Relaxed structures: F-43m ZnS(110) on Pm-3m LaAlO3(110)

3 cells of ZnS(110) on 3 of LaAlO3(110), with [1-1-2] along [1-11]; the film is strained by −0.6% and −0.6% in the plane and +0.5% along its normal. The learned potential PET-MAD placed the film on the substrate, for up to three pairs of terminations. DFT then relaxed up to 6 Å on each side of the interface, with the rest of the substrate held and the rest of the film rigid, and the same atoms of each slab alone.

The interface (21 Al, 21 La, 63 O, 30 S and 30 Zn atoms), relaxed in r2SCAN+rVV10:
165
Lattice="3.7748 5.3384 0 -7.5497 5.3384 0 0 0 50.4" pbc="T T F"
O -5.662 4.324 6.539
O -1.887 4.324 6.539
O 1.888 4.324 6.539
O 0.001 2.528 7.439
O -3.774 7.867 7.439
O 0.001 7.867 7.439
La -3.774 5.275 7.503
La 0.001 5.275 7.503
La -3.774 10.614 7.503
Al -1.886 2.825 7.612
Al 1.889 2.824 7.612
Al -1.886 8.163 7.612
O -5.661 6.617 8.747
O -1.886 6.617 8.747
O 1.889 6.617 8.747
O -1.887 3.895 9.065
O 1.887 3.895 9.065
O -1.887 9.234 9.065
O 0 0.019 10.223
La -0.002 2.647 10.248
Al -5.661 5.342 10.222
Al -1.886 5.342 10.222
Al 1.888 5.342 10.222
O -3.774 5.357 10.223
O 0 5.357 10.223
La -3.777 7.986 10.248
La -0.002 7.985 10.248
O -1.887 1.38 11.517
O -5.662 6.718 11.517
O -1.887 6.718 11.517
O -5.66 4.064 11.631
O -1.885 4.064 11.631
O 1.889 4.064 11.631
La 0 0 12.899
O -3.775 2.669 12.899
Al -1.887 2.669 12.899
O 0 2.669 12.899
Al 1.887 2.669 12.899
La -3.775 5.338 12.899
La 0 5.338 12.899
O -3.775 8.008 12.899
Al -1.887 8.008 12.899
O -1.887 1.335 14.233
O -5.662 4.004 14.233
O -1.887 4.004 14.233
O 1.887 4.004 14.233
O -5.662 6.673 14.233
O -1.887 6.673 14.233
O 0 0 15.568
La -3.775 2.669 15.568
La 0 2.669 15.568
Al -5.662 5.338 15.568
O -3.775 5.338 15.568
Al -1.887 5.338 15.568
O 0 5.338 15.568
Al 1.887 5.338 15.568
La -3.775 8.008 15.568
O -1.887 1.335 16.903
O -5.662 4.004 16.903
O -1.887 4.004 16.903
O 1.887 4.004 16.903
O -5.662 6.673 16.903
O -1.887 6.673 16.903
La 0 0 18.237
O -3.775 2.669 18.237
Al -1.887 2.669 18.237
O 0 2.669 18.237
Al 1.887 2.669 18.237
La -3.775 5.338 18.237
La 0 5.338 18.237
O -3.775 8.008 18.237
Al -1.887 8.008 18.237
O -5.665 4.063 19.515
O -1.898 4.089 19.47
O 1.905 4.052 19.535
O -5.674 6.724 19.637
O -1.888 6.73 19.63
O -1.877 1.391 19.654
La 0 2.657 20.902
O -7.545 5.343 20.94
Al -5.663 5.336 20.917
Al -1.88 5.322 20.897
O 0.001 5.328 20.889
O -3.778 5.409 20.914
La -0.02 7.944 20.89
La -3.76 8.017 20.888
Al 1.882 5.333 20.95
O -1.949 3.827 21.987
O 1.891 3.926 22.149
O -1.833 9.224 22.089
O -5.701 6.595 22.424
O -1.828 6.565 22.403
O 1.882 6.546 22.456
Al -1.937 2.791 23.463
Al 1.887 2.766 23.495
La -3.727 5.365 23.533
Al -1.832 8.139 23.548
O -0.038 2.61 23.58
O -3.729 7.921 23.557
O 0.004 7.797 23.693
La -3.791 10.632 23.689
La -0.049 5.233 23.823
O -2.003 4.282 24.468
O -5.558 4.366 24.573
O 1.956 4.012 24.809
S 0.648 1.006 26.486
S -2.023 7.59 26.495
Zn 1.471 3.229 26.577
Zn -5.459 4.525 26.578
S -0.393 4.495 26.794
Zn -0.182 6.639 27.274
S -3.885 5.114 28.34
Zn -0.431 0.443 28.459
Zn -1.833 4.045 28.49
Zn -3.171 7.314 28.489
S -4.851 8.881 28.498
S -2.313 1.804 28.649
Zn 1.37 3.085 30.365
S -0.549 4.396 30.422
Zn -4.955 4.77 30.386
S -6.799 6.183 30.413
S -1.85 7.869 30.362
Zn 0.083 6.605 30.462
Zn -1.791 3.929 32.309
S -3.689 5.26 32.309
Zn 3.242 5.708 32.309
S 1.344 7.039 32.309
Zn -3.049 7.488 32.309
S -4.947 8.819 32.309
Zn 1.355 3.039 34.218
S -0.543 4.37 34.218
Zn -4.937 4.819 34.218
S -6.834 6.15 34.218
Zn 0.096 6.598 34.218
S -1.801 7.929 34.218
Zn -1.791 3.929 36.127
S -3.689 5.26 36.127
Zn 3.242 5.708 36.127
S 1.344 7.039 36.127
Zn -3.049 7.488 36.127
S -4.947 8.819 36.127
Zn 1.355 3.039 38.036
S -0.543 4.37 38.036
Zn -4.937 4.819 38.036
S -6.834 6.15 38.036
Zn 0.096 6.598 38.036
S -1.801 7.929 38.036
Zn -1.801 3.924 39.915
Zn 3.232 5.703 39.915
Zn -3.059 7.483 39.915
S -3.705 5.252 39.964
S 1.328 7.032 39.964
S -4.964 8.811 39.964
S -0.541 4.369 41.827
S -6.832 6.149 41.827
S -1.799 7.928 41.827
Zn 1.363 3.04 41.934
Zn -4.929 4.82 41.934
Zn 0.104 6.599 41.934
Zn -2.147 3.799 43.319
Zn 2.886 5.578 43.319
Zn -3.406 7.358 43.319
S -3.779 5.225 43.888
S 1.254 7.005 43.888
S -5.037 8.784 43.888

The strained slab of F-43m ZnS(110) alone (30 S and 30 Zn atoms), relaxed in r2SCAN+rVV10:
60
Lattice="3.7748 5.3384 0 -7.5497 5.3384 0 0 0 30.72" pbc="T T F"
S -0.636 4.333 6.643
S -6.928 6.112 6.642
S -1.895 7.893 6.642
Zn 0.991 2.908 7.213
Zn -5.301 4.687 7.212
Zn -0.268 6.467 7.212
Zn -1.787 3.929 8.599
Zn 3.246 5.708 8.599
Zn -3.045 7.488 8.599
S -3.692 5.257 8.707
S 1.342 7.036 8.707
S -4.95 8.815 8.707
Zn 1.341 3.032 10.618
S -0.563 4.36 10.571
Zn -4.95 4.812 10.618
S -6.855 6.139 10.571
Zn 0.083 6.592 10.618
S -1.822 7.919 10.571
Zn -1.79 3.924 12.499
S -3.688 5.255 12.499
Zn 3.243 5.703 12.499
S 1.345 7.034 12.499
Zn -3.049 7.483 12.499
S -4.946 8.814 12.499
Zn 1.355 3.034 14.408
S -0.542 4.365 14.408
Zn -4.936 4.814 14.408
S -6.833 6.144 14.408
Zn 0.097 6.593 14.408
S -1.8 7.924 14.408
Zn -1.79 3.924 16.317
S -3.688 5.255 16.317
Zn 3.243 5.703 16.317
S 1.345 7.034 16.317
Zn -3.049 7.483 16.317
S -4.946 8.814 16.317
Zn 1.355 3.034 18.226
S -0.542 4.365 18.226
Zn -4.936 4.814 18.226
S -6.833 6.144 18.226
Zn 0.097 6.593 18.226
S -1.8 7.924 18.226
Zn -1.8 3.919 20.105
Zn 3.233 5.698 20.105
Zn -3.058 7.478 20.105
S -3.704 5.247 20.154
S 1.329 7.027 20.154
S -4.963 8.806 20.154
S -0.54 4.364 22.017
S -6.831 6.143 22.017
S -1.798 7.923 22.017
Zn 1.363 3.035 22.125
Zn -4.928 4.815 22.125
Zn 0.105 6.594 22.125
Zn -2.147 3.794 23.509
Zn 2.886 5.573 23.509
Zn -3.405 7.353 23.509
S -3.778 5.22 24.078
S 1.255 6.999 24.078
S -5.036 8.779 24.078
